Relaxed point defects in Y2O2PCu (P63/mmc)

Each is one defect in a periodic cell, named by the atoms that it adds and removes. Nearby atoms may have rearranged, and its site needn't be the most stable one. Unless it was free, the lattice is the bulk crystal's, which may come from another functional.

One P vacancy (Cu14O28P13Y28, charge -3), relaxed in r2SCAN:
83
Lattice="7.7171 6.6832 0 -1.9293 10.0247 0 0 0 14.2619" pbc="T T T"
O 2.092 7.858 0.847
O -0.038 4.367 0.855
O 3.818 4.39 0.858
O 5.823 7.751 0.853
O 3.813 11.121 0.901
O -0.042 11.151 0.864
O 5.7 14.659 0.899
Y 0.086 8.778 1.332
Y -0.01 2.237 1.38
Y 5.675 5.533 1.372
Y 1.806 5.612 1.385
Y 3.947 8.914 1.417
Y 1.88 12.204 1.44
Y 5.88 12.391 1.406
Cu 3.777 4.344 3.533
Cu -0.461 10.845 3.546
Cu 3.902 11.142 3.513
P 1.816 3.218 3.56
Cu -0.058 4.537 3.598
P 3.966 6.609 3.571
P -0.043 6.812 3.557
Cu 6.274 7.449 3.617
Cu 2.044 7.811 3.55
P 5.834 9.884 3.557
P 1.811 10.078 3.565
P 3.951 13.46 3.565
Cu 5.792 15.127 3.553
Y 0.009 2.288 5.738
Y 1.886 5.587 5.711
Y 3.944 8.849 5.699
Y 2.022 12.265 5.728
Y 5.685 12.369 5.73
Y 5.719 5.394 5.788
Y 0.1 8.912 5.757
O 5.859 7.804 6.25
O 3.888 11.004 6.231
O 5.878 14.641 6.233
O 0.008 4.482 6.265
O 3.691 4.474 6.271
O 1.993 7.794 6.279
O -0.073 11.104 6.251
O 0.003 2.26 7.991
O 1.91 5.603 7.994
O 5.739 5.701 8.003
O 0.055 8.885 8.004
O 3.887 8.881 7.965
O 1.816 12.127 7.959
O 5.907 12.222 7.97
Y 3.929 4.381 8.524
Y 3.872 11.263 8.488
Y 5.671 14.453 8.508
Y 0.031 4.474 8.563
Y 1.973 7.804 8.574
Y 5.791 7.845 8.562
Y -0.043 11.106 8.551
P 3.848 13.368 10.636
Cu -0.007 2.254 10.744
P 1.934 3.349 10.681
Cu 1.935 5.571 10.667
Cu 5.783 5.567 10.721
P 3.853 6.696 10.714
P 7.705 6.691 10.691
Cu -0.015 8.909 10.66
Cu 3.854 8.927 10.699
P 1.92 10.022 10.699
P 5.777 10.052 10.691
Cu 1.926 12.239 10.668
Cu 5.777 12.269 10.698
P -0.009 6.69 10.751
Y 3.86 4.422 12.826
Y 1.861 7.735 12.849
Y 5.788 7.789 12.815
Y -0.021 11.18 12.826
Y -0.034 4.609 12.875
Y 3.822 11.112 12.863
Y 5.886 14.465 12.884
O -0.024 2.226 13.379
O 2.019 5.482 13.409
O 5.746 5.547 13.38
O 3.929 8.919 13.421
O 0.04 9.037 13.383
O 1.912 12.222 13.424
O 5.637 12.234 13.433

One P vacancy (Cu14O28P13Y28, charge -1), loosely relaxed in r2SCAN:
83
Lattice="7.7171 6.6832 0 -1.9293 10.0247 0 0 0 14.2619" pbc="T T T"
O 3.816 4.412 0.835
O -0.014 4.497 0.841
O 1.984 7.788 0.842
O 5.832 7.758 0.858
O -0.05 11.101 0.85
O 3.868 11.14 0.873
O 5.787 14.542 0.852
Y -0.002 2.282 1.388
Y 5.723 5.516 1.383
Y 1.927 5.568 1.432
Y 0.064 8.864 1.383
Y 3.919 8.901 1.441
Y 1.893 12.2 1.448
Y 5.782 12.309 1.45
P 1.832 3.209 3.533
P 3.966 6.622 3.539
P -0.029 6.803 3.549
Cu 6.261 7.495 3.546
P 5.837 9.902 3.533
P 1.818 10.071 3.541
P 3.968 13.481 3.547
Cu 3.791 4.349 3.595
Cu -0.028 4.526 3.56
Cu 2.044 7.81 3.564
Cu -0.463 10.829 3.581
Cu 3.903 11.163 3.622
Cu 5.796 15.126 3.597
Y -0.001 2.228 5.743
Y 1.81 5.628 5.748
Y 3.949 8.929 5.712
Y 1.881 12.206 5.687
Y 5.898 12.4 5.718
Y 5.672 5.543 5.758
Y 0.088 8.766 5.8
O -0.036 11.141 6.249
O 3.826 11.135 6.217
O 5.695 14.667 6.223
O -0.025 4.365 6.258
O 3.805 4.399 6.258
O 5.822 7.762 6.259
O 2.099 7.867 6.277
O -0.026 2.234 8.01
O 2.023 5.486 7.995
O 5.75 5.561 8.014
O 3.924 8.921 7.98
O 0.043 9.039 8.018
O 1.907 12.221 7.964
O 5.65 12.222 7.954
Y -0.03 4.611 8.504
Y 1.859 7.738 8.535
Y 3.823 11.119 8.521
Y 5.882 14.456 8.501
Y 3.869 4.415 8.556
Y 5.794 7.794 8.566
Y -0.024 11.189 8.553
Cu -0.013 2.253 10.656
P 1.923 3.348 10.728
Cu 1.926 5.571 10.683
Cu 5.789 5.564 10.651
P -0.012 6.691 10.663
P 3.854 6.689 10.717
P 7.71 6.696 10.724
Cu -0.006 8.917 10.687
Cu 3.85 8.912 10.654
P 1.923 10.025 10.732
P 5.77 10.042 10.728
Cu 1.924 12.245 10.705
Cu 5.773 12.26 10.684
P 3.848 13.366 10.722
Y 3.837 4.437 12.81
Y -0.016 4.485 12.811
Y 1.962 7.797 12.811
Y 5.793 7.796 12.812
Y -0.014 11.136 12.817
Y 3.858 11.141 12.84
Y 5.777 14.497 12.816
O -0.007 2.258 13.406
O 5.759 5.547 13.401
O 1.921 5.571 13.42
O 0.03 8.876 13.398
O 3.892 8.908 13.449
O 1.91 12.215 13.444
O 5.779 12.286 13.44

One Y vacancy (Cu14O28P14Y27, charge -3), loosely relaxed in r2SCAN:
83
Lattice="7.7171 6.6832 0 -1.9293 10.0247 0 0 0 14.2619" pbc="T T T"
O 3.882 4.461 0.84
O 0.011 4.826 0.814
O 5.457 7.624 0.805
O 1.929 7.796 0.835
O 0.326 10.94 0.805
O 3.851 11.16 0.842
O 5.782 14.465 0.84
Y 1.947 5.576 1.434
Y 5.791 5.575 1.436
Y 0.002 8.896 1.432
Y 3.837 8.921 1.433
Y 1.928 12.251 1.436
Y 5.791 12.255 1.439
Cu 0.011 4.411 3.444
Cu 5.825 7.819 3.445
Cu -0.034 11.155 3.453
P 1.956 3.345 3.634
Cu 3.874 4.468 3.592
P 0.013 6.658 3.62
P 3.879 6.693 3.609
Cu 1.932 7.794 3.591
P 1.915 10.024 3.61
P 5.784 10.031 3.649
Cu 3.848 11.135 3.59
P 3.866 13.361 3.588
Cu 5.799 14.464 3.59
P 5.79 16.683 3.631
Y 0.001 2.225 5.63
Y 1.925 5.548 5.685
Y 5.808 5.59 5.694
Y -0.01 8.92 5.686
Y 3.882 8.913 5.684
Y 5.806 12.221 5.69
Y 1.9 12.253 5.693
O 0.008 4.467 6.319
O 3.877 4.465 6.314
O 1.931 7.801 6.296
O 5.779 7.797 6.318
O 0.004 11.133 6.315
O 3.841 11.156 6.312
O 5.785 14.468 6.317
O -0.003 2.23 7.942
O 1.934 5.579 7.976
O 5.792 5.576 7.982
O 0.002 8.906 7.976
O 3.851 8.916 7.975
O 5.787 12.243 7.98
O 1.917 12.259 7.981
Y 1.926 7.805 8.545
Y 0.002 4.437 8.57
Y 3.856 4.464 8.561
Y 5.806 7.819 8.57
Y 3.852 11.146 8.557
Y -0.029 11.155 8.568
Y 5.785 14.485 8.561
P 7.712 6.69 10.649
P 1.923 3.355 10.653
Cu 1.931 5.576 10.712
Cu 5.786 5.581 10.702
P -0.003 6.68 10.69
P 3.858 6.702 10.696
Cu -0.01 8.91 10.711
Cu 3.847 8.925 10.706
P 1.909 10.035 10.695
P 5.776 10.032 10.657
Cu 1.918 12.259 10.699
Cu 5.785 12.252 10.696
P 3.851 13.375 10.66
Cu -0.005 2.234 10.854
Y 3.882 4.479 12.826
Y 1.926 7.803 12.831
Y 3.829 11.158 12.827
Y 5.786 14.456 12.825
Y 0.003 4.454 12.931
Y 5.787 7.814 12.926
Y -0.01 11.141 12.927
O -0.002 2.23 13.232
O 5.83 5.53 13.372
O 1.996 5.576 13.377
O -0.032 8.847 13.374
O 3.813 8.973 13.379
O 5.729 12.24 13.376
O 1.945 12.317 13.374

One Y vacancy (Cu14O28P14Y27, charge -2, atomic moments summing to 0.7 μB), loosely relaxed in r2SCAN:
83
Lattice="7.7171 6.6832 0 -1.9293 10.0247 0 0 0 14.2619" pbc="T T T"
O 3.886 4.461 0.835
O 0.016 4.828 0.817
O 5.458 7.623 0.809
O 1.93 7.799 0.832
O 0.321 10.942 0.803
O 3.847 11.162 0.838
O 5.783 14.461 0.836
Y 1.956 5.578 1.397
Y 5.796 5.57 1.398
Y 0.002 8.893 1.397
Y 3.839 8.924 1.398
Y 1.928 12.252 1.399
Y 5.79 12.251 1.402
Cu 0.011 4.393 3.421
Cu 5.835 7.819 3.427
Cu -0.027 11.149 3.447
P 1.952 3.353 3.625
Cu 3.88 4.463 3.593
P 0.01 6.655 3.623
P 3.879 6.699 3.617
Cu 1.939 7.784 3.591
P 1.909 10.026 3.613
P 5.773 10.037 3.639
Cu 3.85 11.13 3.591
P 3.865 13.368 3.59
Cu 5.811 14.457 3.592
P 5.787 16.686 3.629
Y 0.001 2.225 5.669
Y 1.921 5.549 5.715
Y 5.804 5.591 5.724
Y -0.008 8.922 5.718
Y 3.878 8.91 5.718
Y 5.804 12.227 5.725
Y 1.904 12.252 5.724
O 0.003 4.463 6.321
O 3.872 4.464 6.317
O 1.928 7.802 6.3
O 5.781 7.803 6.321
O 0 11.137 6.319
O 3.842 11.154 6.315
O 5.784 14.472 6.319
O -0.003 2.231 7.949
O 1.931 5.577 7.98
O 5.791 5.579 7.986
O 0.001 8.908 7.982
O 3.85 8.916 7.982
O 5.786 12.245 7.986
O 1.917 12.258 7.985
Y 0 4.436 8.59
Y 3.855 4.465 8.578
Y 1.924 7.803 8.566
Y 5.806 7.82 8.591
Y 3.851 11.147 8.576
Y -0.031 11.158 8.589
Y 5.784 14.487 8.58
P 7.712 6.691 10.648
P 1.923 3.354 10.65
Cu 1.93 5.576 10.712
Cu 5.785 5.582 10.703
P -0.004 6.681 10.687
P 3.858 6.701 10.692
Cu -0.01 8.911 10.712
Cu 3.847 8.924 10.705
P 1.909 10.035 10.693
P 5.777 10.031 10.656
Cu 1.916 12.26 10.699
Cu 5.785 12.252 10.696
P 3.851 13.375 10.658
Cu -0.006 2.235 10.861
Y 3.883 4.477 12.81
Y 1.927 7.803 12.814
Y 3.831 11.159 12.812
Y 5.787 14.455 12.809
Y 0.005 4.453 12.921
Y 5.788 7.814 12.918
Y -0.014 11.142 12.915
O -0.003 2.232 13.225
O 5.831 5.529 13.364
O 1.998 5.577 13.369
O -0.031 8.848 13.367
O 3.815 8.974 13.372
O 5.732 12.239 13.369
O 1.944 12.315 13.366

One Cu vacancy (Cu13O28P14Y28, charge -1), loosely relaxed in r2SCAN:
83
Lattice="7.7171 6.6832 0 -1.9293 10.0247 0 0 0 14.2619" pbc="T T T"
O 0.002 4.45 0.824
O 3.859 4.452 0.833
O 1.932 7.795 0.832
O 5.794 7.794 0.823
O -0.003 11.14 0.822
O 3.86 11.135 0.834
O 5.79 14.478 0.831
Y 0.002 2.221 1.413
Y 1.927 5.56 1.406
Y 5.79 5.564 1.402
Y 0.002 8.911 1.403
Y 3.868 8.901 1.405
Y 1.929 12.243 1.403
Y 5.794 12.244 1.403
P 1.938 3.333 3.564
Cu 0.005 4.449 3.565
Cu 3.865 4.449 3.565
P 0.008 6.674 3.564
P 3.867 6.674 3.565
Cu 1.935 7.79 3.564
Cu 5.794 7.79 3.564
P -1.921 10.015 3.564
P 1.937 10.015 3.563
P 5.795 10.015 3.565
Cu 0.006 11.132 3.565
Cu 3.864 11.132 3.564
P 3.867 13.356 3.565
Cu 5.793 14.474 3.565
Y 0.002 2.22 5.718
Y 1.927 5.559 5.723
Y 5.79 5.566 5.726
Y 0.003 8.911 5.725
Y 3.866 8.902 5.723
Y 1.929 12.242 5.725
Y 5.794 12.247 5.726
O 0.001 4.45 6.304
O 3.859 4.453 6.295
O 1.931 7.794 6.297
O 5.792 7.795 6.305
O -0.003 11.139 6.305
O 3.861 11.135 6.295
O 5.791 14.479 6.298
O -0.003 2.23 7.978
O 1.928 5.562 7.989
O 5.787 5.566 7.994
O -0.002 8.913 7.99
O 3.862 8.908 7.988
O 1.926 12.248 7.991
O 5.787 12.245 7.993
Y 0 4.412 8.623
Y 3.85 4.452 8.589
Y 1.926 7.799 8.578
Y 5.829 7.82 8.625
Y 3.86 11.136 8.586
Y -0.049 11.167 8.625
Y 5.788 14.486 8.592
P -0.006 0.044 10.697
P 1.889 3.327 10.699
Cu 1.941 5.564 10.694
Cu 5.793 5.569 10.696
P 0 6.676 10.695
P 3.855 6.698 10.694
Cu -0.019 8.9 10.69
Cu 3.852 8.932 10.696
P 1.909 10.03 10.693
P 5.821 10.002 10.696
Cu 5.777 12.244 10.693
Cu 1.92 12.261 10.698
P 3.852 13.368 10.695
Y -0.004 4.414 12.768
Y 3.854 4.458 12.802
Y 1.927 7.798 12.813
Y 5.829 7.82 12.766
Y 3.857 11.136 12.806
Y -0.046 11.164 12.765
Y 5.79 14.484 12.798
O -0.001 2.228 13.413
O 1.928 5.56 13.402
O 5.792 5.567 13.397
O -0.002 8.91 13.401
O 3.862 8.909 13.402
O 5.784 12.244 13.399
O 1.924 12.253 13.4

One interstitial P atom (Cu14O28P15Y28, charge -1), loosely relaxed in r2SCAN:
85
Lattice="7.7171 6.6832 0 -1.9293 10.0247 0 0 0 14.2619" pbc="T T T"
O 1.953 7.79 0.844
O 5.818 7.796 0.85
O 0.019 4.439 0.851
O 3.862 4.415 0.86
O 0.016 11.128 0.852
O 3.91 11.119 0.86
O 5.796 14.499 0.855
Y 0.025 2.214 1.445
Y 1.945 5.557 1.428
Y 5.789 5.566 1.43
Y 0.029 8.901 1.426
Y 3.886 8.882 1.425
Y 1.956 12.212 1.429
Y 5.826 12.254 1.427
Cu 3.883 4.424 3.528
P 0.022 6.686 3.487
P 3.874 6.653 3.487
P 1.971 10.009 3.52
P 3.892 13.346 3.546
Cu 5.808 14.481 3.547
P 1.954 3.323 3.567
Cu 0.028 4.465 3.562
Cu 1.955 7.786 3.554
Cu 5.796 7.773 3.591
P -1.906 10.02 3.573
P 5.823 10.005 3.584
Cu 0.035 11.12 3.568
Cu 3.901 11.123 3.552
Y 0 2.26 5.56
Y 5.783 5.49 5.686
Y 2.006 5.582 5.681
Y 0.015 8.902 5.677
Y 3.863 8.905 5.697
Y 1.992 12.222 5.691
Y 5.829 12.262 5.699
O 0.094 4.659 6.207
O 5.575 7.594 6.221
O 1.914 7.781 6.233
O 0.162 11.077 6.25
O 3.86 4.388 6.284
O 3.928 11.132 6.258
O 5.811 14.521 6.261
O 6.297 9.719 7.615
O 5.727 5.46 7.986
O 2.016 5.608 7.973
O 0.029 8.865 7.969
O 3.678 8.906 7.959
O 2.083 12.197 7.982
O 5.77 12.436 7.968
P -0.044 2.199 8.151
Y -0.009 4.743 8.539
Y 5.469 7.649 8.524
Y 4.037 11.074 8.529
Y 3.849 4.371 8.578
Y 1.901 7.776 8.573
Y 0.3 11.004 8.566
Y 5.767 14.568 8.571
Cu 0.008 2.214 10.378
Cu 1.934 5.545 10.742
Cu 5.788 5.564 10.741
P 0.009 6.694 10.702
P 3.847 6.67 10.706
P 1.957 10.007 10.717
Cu 1.969 12.231 10.745
P 1.963 3.325 10.815
Cu 0.009 8.914 10.755
Cu 3.885 8.904 10.763
P 5.804 10.029 10.833
Cu 5.802 12.256 10.757
P 3.876 13.364 10.753
P 5.789 16.692 10.851
Y 0.018 4.406 12.83
Y 5.848 7.808 12.83
Y -0.018 11.149 12.827
Y 3.862 4.424 12.856
Y 1.948 7.787 12.853
Y 3.904 11.13 12.861
Y 5.785 14.503 12.855
O 1.942 5.57 13.43
O 5.768 5.559 13.446
O 0.036 8.886 13.43
O 3.866 8.889 13.427
O 1.965 12.213 13.445
O 5.826 12.268 13.438
O 0.027 2.219 13.475

One interstitial P atom (Cu14O28P15Y28, charge -3), loosely relaxed in r2SCAN:
85
Lattice="7.7171 6.6832 0 -1.9293 10.0247 0 0 0 14.2619" pbc="T T T"
O 1.923 3.27 0.28
P -0.195 10.41 0.761
O 4.16 4.534 0.889
O -0.14 4.814 0.949
O 2.172 7.547 0.924
O 5.802 7.874 0.884
O 3.728 11.04 0.866
O 5.584 14.274 0.929
Y 0.002 2.461 1.325
Y 1.852 12.314 1.332
Y 2.095 5.275 1.353
Y 0.043 8.003 1.411
Y 5.932 5.675 1.477
Y 3.843 8.858 1.482
Y 5.538 12.147 1.482
Cu -0.049 10.942 3.078
P 1.93 3.206 3.601
Cu 0.025 4.396 3.579
Cu 3.849 4.382 3.609
Cu 5.798 7.776 3.613
P 5.785 9.993 3.574
Cu 3.813 11.058 3.643
P 3.884 6.612 3.673
Cu 1.947 7.708 3.654
P 1.906 9.94 3.728
P 3.837 13.284 3.66
Cu 5.768 14.405 3.674
P 0.001 6.596 3.815
P 5.76 16.634 3.81
Y 0.026 2.144 5.709
Y 1.924 5.516 5.734
Y 5.789 5.552 5.74
Y -0.014 8.921 5.703
Y 3.817 8.871 5.743
Y 1.908 12.179 5.708
Y 5.788 12.207 5.738
O -0.006 4.386 6.331
O 3.855 4.406 6.325
O 1.919 7.752 6.346
O 5.746 7.815 6.343
O 3.868 11.098 6.332
O 0.005 11.145 6.353
O 5.765 14.433 6.35
O -0.004 2.171 7.996
O 1.933 5.55 7.979
O 5.791 5.588 8.007
O -0.018 8.931 8
O 3.802 8.903 8.013
O 1.934 12.219 8.001
O 5.777 12.237 7.984
Y -0.013 4.444 8.571
Y 3.859 4.452 8.57
Y 1.883 7.783 8.577
Y 5.763 7.824 8.58
Y -0.01 11.143 8.597
Y 3.862 11.137 8.575
Y 5.791 14.474 8.578
P 1.923 3.414 10.58
P -0.02 6.702 10.558
P 5.741 10.049 10.583
P 3.863 13.409 10.638
Cu -0.028 2.299 10.706
Cu 1.928 5.619 10.703
Cu 5.825 5.619 10.69
P 3.872 6.706 10.662
Cu 3.817 8.928 10.664
Cu 1.931 12.281 10.681
Cu 5.779 12.261 10.712
P 0.028 0.061 10.799
Cu -0.024 8.922 10.831
P 1.878 10.044 10.78
Y 1.863 1.744 12.847
Y 3.799 11.052 12.825
Y 3.98 4.516 12.878
Y 2.007 7.739 12.857
Y 5.807 7.853 12.861
Y 5.729 14.397 12.882
Y -0.002 4.81 12.975
O -0.287 2.582 13.319
O 2.138 5.607 13.314
O 2.117 12.363 13.311
O 5.86 5.661 13.422
O 3.883 8.878 13.439
O 5.586 12.179 13.399
O 0.006 7.347 13.572

One interstitial Y atom (Cu14O28P14Y29, charge +2, atomic moments summing to 0.9 μB), loosely relaxed in r2SCAN:
85
Lattice="7.7171 6.6832 0 -1.9293 10.0247 0 0 0 14.2619" pbc="T T T"
Y 0 -0.001 0.007
O 3.794 4.416 0.848
O 1.98 7.766 0.838
O 5.837 7.778 0.844
O -0.035 11.119 0.806
O 5.765 14.515 0.813
O -0.007 4.53 0.851
O 3.858 11.139 0.85
Y 1.928 5.572 1.433
Y 3.902 8.901 1.428
Y 1.898 12.208 1.424
Y 5.765 12.294 1.423
Y -0.006 2.455 1.61
Y 5.581 5.443 1.621
Y 0.171 8.812 1.579
P -1.926 10.017 3.498
Cu 3.862 11.138 3.546
P 1.926 3.333 3.582
P 0.007 6.686 3.597
P 3.862 6.67 3.574
Cu 5.792 7.798 3.577
P 1.95 10.017 3.568
P 5.786 10.032 3.57
Cu 0.003 11.125 3.582
P 3.854 13.349 3.57
Cu 5.783 14.478 3.578
Cu 3.838 4.432 3.676
Cu -0.003 4.479 3.669
Cu 1.953 7.786 3.664
Y 0.001 2.216 5.71
Y 1.925 5.567 5.724
Y 5.795 5.573 5.713
Y -0.002 8.905 5.709
Y 3.868 8.915 5.714
Y 1.929 12.234 5.716
Y 5.78 12.259 5.714
O -0.007 4.448 6.277
O 3.864 4.452 6.272
O 1.933 7.8 6.279
O 5.793 7.797 6.28
O -0.001 11.131 6.276
O 3.861 11.141 6.283
O 5.782 14.49 6.28
O 0.005 2.218 7.98
O 1.927 5.565 7.978
O 5.787 5.575 7.984
O -0.005 8.909 7.98
O 3.855 8.906 7.982
O 1.923 12.254 7.989
O 5.793 12.259 7.984
Y 0.006 4.448 8.547
Y 3.858 4.471 8.546
Y 1.919 7.792 8.548
Y -0.008 11.134 8.548
Y 3.862 11.139 8.538
Y 5.79 7.801 8.553
Y 5.786 14.491 8.552
Cu 3.834 8.92 10.6
Cu 5.79 12.228 10.594
Cu 1.949 12.274 10.588
Cu 0.004 2.229 10.683
P 1.933 3.357 10.692
Cu 1.925 5.569 10.715
Cu 5.784 5.581 10.678
P 0.001 6.675 10.692
P 3.838 6.69 10.693
Cu -0.005 8.909 10.683
P 1.925 10.036 10.687
P 5.78 10.021 10.665
P 3.861 13.373 10.68
P 7.713 6.69 10.756
Y 0.203 11.263 12.642
Y 5.619 7.893 12.684
Y 5.793 14.254 12.653
Y 0.023 4.412 12.837
Y 3.889 4.498 12.836
Y 1.885 7.805 12.832
Y 3.859 11.134 12.827
O 0.023 2.188 13.448
O 1.929 5.567 13.41
O -0.053 8.931 13.418
O 3.808 8.94 13.422
O 5.795 12.176 13.409
O 1.993 12.29 13.412
O 5.825 5.589 13.455

O in place of one Y atom (Cu14O29P14Y27, charge -3), loosely relaxed in r2SCAN:
84
Lattice="7.7171 6.6832 0 -1.9293 10.0247 0 0 0 14.2619" pbc="T T T"
O 4.398 6.999 0.451
O 0.089 4.841 0.848
O 5.673 7.744 0.821
O 1.867 7.873 0.85
O 0.303 10.975 0.807
O 3.913 4.376 0.859
O 3.871 11.196 0.853
O 5.818 14.439 0.853
Y 2.038 5.637 1.427
Y -0.016 8.929 1.441
Y 3.788 8.972 1.449
Y 1.939 12.239 1.44
Y 5.812 5.497 1.451
Y 5.841 12.245 1.453
Cu 0.052 4.421 3.41
Cu 5.846 7.831 3.465
Cu -0.013 11.171 3.457
Cu 3.901 4.487 3.604
P 0.046 6.668 3.646
P 3.911 6.713 3.636
Cu 1.96 7.81 3.603
P -1.906 10.012 3.623
P 1.941 10.04 3.601
P 5.816 10.044 3.632
Cu 3.879 11.151 3.608
P 3.896 13.376 3.594
Cu 5.833 14.474 3.61
P 1.988 3.36 3.663
Y 0.042 2.247 5.633
Y 1.947 5.562 5.692
Y 5.835 5.604 5.708
Y 0.021 8.929 5.691
Y 3.913 8.926 5.697
Y 5.845 12.239 5.695
Y 1.93 12.271 5.697
O 0.033 4.477 6.328
O 3.908 4.482 6.319
O 1.964 7.823 6.299
O 5.819 7.819 6.316
O 0.038 11.14 6.315
O 3.876 11.167 6.309
O 5.811 14.488 6.318
O 0.04 2.248 7.941
O 1.97 5.595 7.981
O 5.818 5.596 7.99
O 0.03 8.912 7.975
O 3.885 8.925 7.978
O 1.945 12.278 7.978
O 5.819 12.261 7.982
Y 1.953 7.822 8.55
Y 0.038 4.454 8.577
Y 3.887 4.476 8.565
Y 5.848 7.839 8.566
Y 0.007 11.164 8.571
Y 3.88 11.163 8.557
Y 5.816 14.5 8.563
P 0.028 0.024 10.631
P 5.808 10.049 10.634
P 1.956 3.375 10.663
Cu 1.969 5.595 10.739
Cu 5.822 5.588 10.69
P 0.038 6.697 10.696
P 3.893 6.718 10.711
Cu 0.026 8.927 10.726
Cu 3.876 8.945 10.688
P 1.94 10.054 10.673
Cu 1.948 12.279 10.718
Cu 5.827 12.267 10.688
P 3.888 13.385 10.655
Cu 0.026 2.254 10.845
Y 5.777 7.801 12.813
Y 3.869 11.212 12.825
Y 5.855 14.448 12.821
Y 3.942 4.502 12.86
Y 1.984 7.842 12.858
Y -0.004 11.16 12.923
Y 0.054 4.461 12.96
O -0.02 2.232 13.217
O 5.948 5.493 13.357
O 2.049 5.607 13.396
O -0.004 8.887 13.364
O 3.844 9.086 13.364
O 5.798 12.23 13.393
O 1.958 12.313 13.359

O in place of one Y atom (Cu14O29P14Y27, charge -5), relaxed in r2SCAN:
84
Lattice="7.7171 6.6832 0 -1.9293 10.0247 0 0 0 14.2619" pbc="T T T"
O 5.514 7.611 0.818
O 3.878 4.407 0.893
O 2.079 7.83 0.92
O 0.32 10.908 0.909
O 3.867 11.113 0.894
O 5.632 14.495 0.931
O 0.016 4.337 0.962
Y 0.005 8.736 1.332
Y 1.828 5.544 1.368
Y 5.923 12.237 1.368
Y 5.733 5.562 1.464
Y 3.914 8.908 1.457
Y 1.957 12.205 1.486
Cu 0.016 4.305 3.347
Cu -0.038 11.085 3.36
Cu 5.826 7.76 3.514
Cu 3.865 4.415 3.587
P 0.015 6.584 3.579
P 3.873 6.639 3.645
Cu 1.93 7.743 3.556
Cu 3.861 11.088 3.591
P 3.869 13.31 3.643
Cu 5.805 14.41 3.555
P 1.965 3.275 3.705
P 1.922 9.971 3.675
P 5.782 9.974 3.728
P 5.795 16.627 3.693
Y 0.016 2.176 5.633
Y 1.923 5.486 5.692
Y 5.814 5.523 5.708
Y -0.006 8.88 5.689
Y 3.872 8.852 5.699
Y 1.899 12.192 5.713
Y 5.804 12.167 5.704
O 0.006 4.437 6.337
O 3.868 4.417 6.337
O 1.915 7.729 6.308
O 5.777 7.732 6.341
O 0.01 11.071 6.349
O 3.848 11.098 6.343
O 5.802 14.41 6.332
O -0.002 2.194 7.932
O 1.933 5.523 7.986
O 5.795 5.505 7.981
O 0.008 8.846 7.975
O 3.836 8.853 7.973
O 1.92 12.211 7.996
O 5.787 12.193 7.989
Y -0.005 4.384 8.588
Y 3.857 4.417 8.58
Y 1.92 7.752 8.563
Y 5.809 7.764 8.588
Y -0.04 11.099 8.596
Y 3.856 11.083 8.58
Y 5.789 14.44 8.581
P 1.924 3.303 10.644
P 5.758 9.972 10.612
P 5.775 16.682 10.588
Cu 1.926 5.523 10.744
P -0.008 6.64 10.68
P 3.858 6.633 10.687
P 1.906 9.983 10.673
Cu 1.922 12.209 10.685
Cu 5.788 12.189 10.742
P 3.863 13.318 10.672
Cu 5.804 5.522 10.75
Cu -0.022 8.879 10.783
Cu 3.829 8.85 10.763
Cu -0.015 2.207 10.914
Y 3.964 4.398 12.849
Y 3.778 11.054 12.847
Y 5.772 7.753 12.929
Y 5.925 14.332 12.949
Y 0.004 4.522 13.038
Y 1.764 7.661 12.951
Y -0.032 11.218 12.99
O -0.05 2.206 13.183
O -0.069 9.078 13.303
O 2.111 5.416 13.379
O 5.849 5.489 13.372
O 3.817 8.903 13.377
O 5.627 12.075 13.374
O 1.955 12.26 13.432
O 0 6.702 14.147

O in place of one Y atom (Cu14O29P14Y27, charge -2, atomic moments summing to 0.7 μB), loosely relaxed in r2SCAN:
84
Lattice="7.7171 6.6832 0 -1.9293 10.0247 0 0 0 14.2619" pbc="T T T"
O 4.399 7 0.449
O 0.095 4.846 0.846
O 5.675 7.742 0.826
O 1.87 7.876 0.849
O 0.298 10.975 0.805
O 5.818 14.436 0.849
O 3.918 4.377 0.854
O 3.868 11.2 0.851
Y 5.817 5.491 1.41
Y 2.047 5.64 1.388
Y -0.016 8.927 1.404
Y 3.789 8.978 1.411
Y 1.935 12.239 1.404
Y 5.841 12.242 1.413
Cu 0.051 4.403 3.387
Cu 5.854 7.827 3.46
Cu -0.003 11.166 3.457
P 1.986 3.369 3.65
Cu 3.909 4.482 3.604
P 0.04 6.665 3.644
P 3.909 6.719 3.644
Cu 1.964 7.799 3.602
P -1.907 10.016 3.622
P 1.936 10.042 3.608
P 5.806 10.051 3.624
Cu 3.882 11.146 3.608
P 3.895 13.383 3.598
Cu 5.843 14.467 3.61
Y 0.043 2.247 5.671
Y 1.948 5.561 5.721
Y 5.831 5.605 5.734
Y 0.022 8.931 5.722
Y 3.908 8.921 5.728
Y 5.841 12.243 5.729
Y 1.934 12.269 5.727
O 0.03 4.476 6.329
O 3.904 4.479 6.322
O 1.959 7.82 6.305
O 5.821 7.825 6.319
O 0.034 11.145 6.319
O 3.876 11.165 6.313
O 5.81 14.49 6.322
O 0.039 2.248 7.947
O 1.966 5.594 7.985
O 5.818 5.598 7.991
O 0.03 8.916 7.981
O 3.882 8.924 7.983
O 1.947 12.277 7.983
O 5.819 12.263 7.987
Y 0.035 4.453 8.597
Y 3.886 4.477 8.583
Y 1.951 7.82 8.571
Y 5.846 7.841 8.586
Y 0.006 11.167 8.592
Y 3.881 11.162 8.578
Y 5.815 14.503 8.582
P 0.028 0.024 10.631
P 5.808 10.047 10.633
P 1.956 3.374 10.66
Cu 1.969 5.595 10.737
Cu 5.821 5.589 10.692
P 0.039 6.697 10.692
P 3.894 6.718 10.705
Cu 0.025 8.927 10.725
Cu 3.876 8.946 10.691
P 1.94 10.053 10.673
Cu 1.947 12.279 10.718
Cu 5.827 12.267 10.688
P 3.888 13.386 10.653
Cu 0.025 2.254 10.856
Y 3.942 4.502 12.844
Y 1.985 7.843 12.844
Y 5.777 7.802 12.809
Y 3.869 11.213 12.813
Y 5.856 14.446 12.807
Y 0.056 4.457 12.95
Y -0.006 11.163 12.914
O -0.022 2.231 13.212
O 5.949 5.493 13.349
O 2.051 5.609 13.383
O -0.004 8.885 13.356
O 3.846 9.088 13.357
O 5.8 12.228 13.382
O 1.957 12.315 13.351
